Hexagonal ZrMn6AlIn4Sn from first principles

This crystal was built from ZrMn6AlSn5 (P-6m2; itself a constructed crystal) by replacing 80% of the Sn by In in an ordered pattern.

r2SCAN: meta-GGA DFT (VASP), gave the structure
PBEsol: plane-wave DFT (VASP), relaxed for itself
PET-OMat-S: machine-learned potential, relaxed for itself

Computing times, on virtual CPUs of a shared Intel Xeon server
Method | k-points | One run
r2SCAN (VASP) | 7×7×4 | not given
PBEsol (VASP) | 7×7×4 | not given
PET-OMat-S | n/a | under 1 s on 1 CPU
PBEsol+DMFT (w2dynamics) | 8×8×4 | 12 min on 8 CPUs
One run is the wall time to compute the 13-atom cell from scratch, at fixed geometry with those k-points, plus any analysis of its bands, orbitals and charges, which differs between methods. DMFT's k-points and times are for primitive cells, which can have fewer atoms, and one run covers its bands and all the iterations of its loop.

r2SCAN tends to overstate a metal's moments. The formation energy's elemental references include antiferromagnetic fcc Mn. Bulk ZrMn6AlIn4Sn was computed with parallel spins. At its relaxed geometry under PBEsol, one antiparallel start ends about 40 meV per magnetic atom higher, and no other order was tried. That test may not hold for r2SCAN, which finds much larger moments.

Property | Method and value
Formation energy (eV/atom) | r2SCAN gives −0.127, PBEsol gives 0.022, PET-OMat-S gives −0.006
Spin moment per atom (μB) | r2SCAN gives 1.59, PBEsol gives 0.98
Volume per atom (Å³) | r2SCAN gives 18.61, PBEsol gives 16.32, PET-OMat-S gives 17.21
Bulk modulus (GPa) | PET-OMat-S gives 75

It has no band gap in r2SCAN. Dynamical mean-field theory (PBEsol+DMFT in w2dynamics; U = 6 eV and J = 0.76 eV on Mn d) describes the paramagnet at 600 K. Such results depend on U and J. The paramagnet is a bad metal, in which d electrons of Mn scatter too strongly to form quasiparticles, so it has no mass enhancement. It has unscreened d moments of up to 3.3 μB.

At 0 K, PET-OMat-S finds no imaginary vibration in a supercell of 52 atoms. Its r2SCAN energy of mixing from ZrMn6AlSn5 and ZrMn6AlIn5 in the P-6m2 structure is +14 meV/atom.

The crystal is hexagonal (P-6m2). Its primitive cell in extended XYZ format, in Å:
13
Lattice="5.521 0 0 -2.7605 4.7813 0 0 0 9.1644" pbc="T T T"
Al 0 3.188 0
Mn 1.355 2.405 2.166
Mn -1.355 2.405 6.999
Mn 0 4.753 2.166
Mn 1.355 2.405 6.999
Mn -1.355 2.405 2.166
Mn 0 4.753 6.999
Zr 0 0 0
In 0 3.188 4.582
In 2.761 1.594 0
In 0 0 3.038
In 0 0 6.126
Sn 2.761 1.594 4.582